Relaxed point defects in CuGa2AsO6 (C2/c)

Each is one defect in a periodic cell, named by the atoms that it adds and removes. Nearby atoms may have rearranged, and its site needn't be the most stable one. Unless it was free, the lattice is the bulk crystal's, which may come from another functional.

As in place of one Cu atom (As7Cu5Ga12O36, charge +1, atomic moments summing to 0.8 μB), loosely relaxed in r2SCAN:
60
Lattice="1.6759 -8.6182 5.2648 1.6759 8.6182 5.2648 -11.0615 0 5.388" pbc="T T T"
As 0.287 -0.096 1.532
Ga -0.624 2.471 2.977
O -1.73 -1.751 4.01
Cu -1.798 0.06 4.185
O -1.799 1.891 4.222
Ga 0.98 -6.096 4.978
Ga -3.252 2.697 5.015
O -2.147 -4.457 5.221
O 1.185 -4.303 5.331
O -2.963 4.5 5.305
Ga -1.964 -2.655 5.602
O -3.39 -1.859 6.436
O 0.971 6.918 6.436
Cu -3.39 -0.007 6.515
O 0.892 -7.117 6.593
O -0.438 -2.408 6.616
O -3.52 1.831 6.614
As 0.959 -3.339 6.713
As -3.222 5.443 6.694
O -9.108 -2.441 6.795
As -7.628 -3.279 6.86
O -1.937 6.529 6.87
O -6.388 -2.142 6.957
Ga -4.67 -2.485 7.59
Ga -0.306 6.165 7.614
O -4.529 -4.322 7.737
O 0.058 4.357 7.72
O -8.457 4.197 7.82
O 0.849 -4.341 8.083
O -3.32 4.483 8.095
Ga -3.192 2.644 8.234
O -7.657 -4.244 8.255
Ga -7.374 -6.063 8.401
O -1.455 2.247 8.736
O -9.925 2.064 8.772
As -0.185 3.306 9.043
O -5.699 -6.417 9.083
O -2.985 -6.141 9.114
As -4.442 -5.29 9.131
O -4.427 -1.692 9.227
O 1.173 2.309 9.2
As -8.709 3.178 9.153
Cu -4.417 0.139 9.341
O -8.585 6.76 9.33
O -7.342 2.243 9.43
O -4.367 1.981 9.472
O -8.593 -6.797 9.568
Ga -5.808 2.627 10.39
O -9.201 4.073 10.532
O -4.561 -4.384 10.566
O -5.842 4.453 10.68
Ga -4.459 -2.562 10.846
Ga -8.819 5.829 10.885
O -2.928 -2.224 11.818
O -5.871 -1.876 11.796
Cu -5.851 -0.044 11.899
O -5.899 1.777 12.018
O -8.807 -2.277 12.28
Ga -7.102 -2.61 12.917
Cu -6.87 -0.035 14.936

As in place of one Ga atom (As7Cu6Ga11O36, charge +2), loosely relaxed in r2SCAN:
60
Lattice="1.6759 -8.6182 5.2648 1.6759 8.6182 5.2648 -11.0615 0 5.388" pbc="T T T"
Cu -0.739 -0.007 1.282
As -0.605 2.61 2.93
O 0.933 2.189 3.562
O -1.63 -1.737 4.008
O -1.748 1.985 4.02
Cu -1.748 0.089 4.055
Ga 1.055 -5.915 4.87
Ga -3.238 2.779 5.069
O -1.915 -4.424 5.379
O 1.379 -4.158 5.352
O -2.803 4.528 5.364
Ga -1.91 -2.596 5.607
O -3.361 -1.864 6.418
O 0.859 6.784 6.419
Cu -3.257 -0.026 6.498
O -3.156 1.805 6.599
O 0.897 -6.742 6.657
As 1.036 -3.195 6.691
O -6.294 -2.298 6.729
O -0.384 -2.331 6.669
As -7.603 -3.356 6.784
As -3.246 5.437 6.753
O -9.041 -2.472 6.888
O -2.013 6.522 7.112
Ga -4.647 -2.589 7.515
Ga -0.31 6.087 7.645
O -4.346 -4.41 7.684
O -0.147 4.254 7.818
O -8.605 4.182 7.862
O 0.819 -4.323 8.098
O -3.522 4.396 8.066
O -7.487 -4.313 8.185
Ga -7.286 -6.138 8.341
Ga -3.183 2.595 8.278
O -5.61 -6.488 9.028
O -2.888 -6.236 9.147
As -4.351 -5.368 9.083
O -1.562 2.269 9.122
O -4.491 -1.79 9.154
Cu -4.535 0.039 9.227
As -0.224 3.283 9.208
O -4.548 1.883 9.273
O 1.175 2.315 9.282
As -8.754 3.292 9.285
O -8.448 6.814 9.383
O -8.574 -6.743 9.533
O -7.545 2.173 9.519
Ga -5.877 2.527 10.341
O -4.415 -4.469 10.527
O -9.249 4.205 10.605
O -6.017 4.349 10.608
Ga -4.447 -2.636 10.778
Ga -8.774 5.987 10.992
O -2.927 -2.233 11.738
O -5.878 -1.977 11.725
Cu -5.822 -0.137 11.834
O -5.849 1.688 11.971
O -8.777 -2.196 12.516
Ga -7.004 -2.572 13.003
Cu -6.895 0.029 14.739
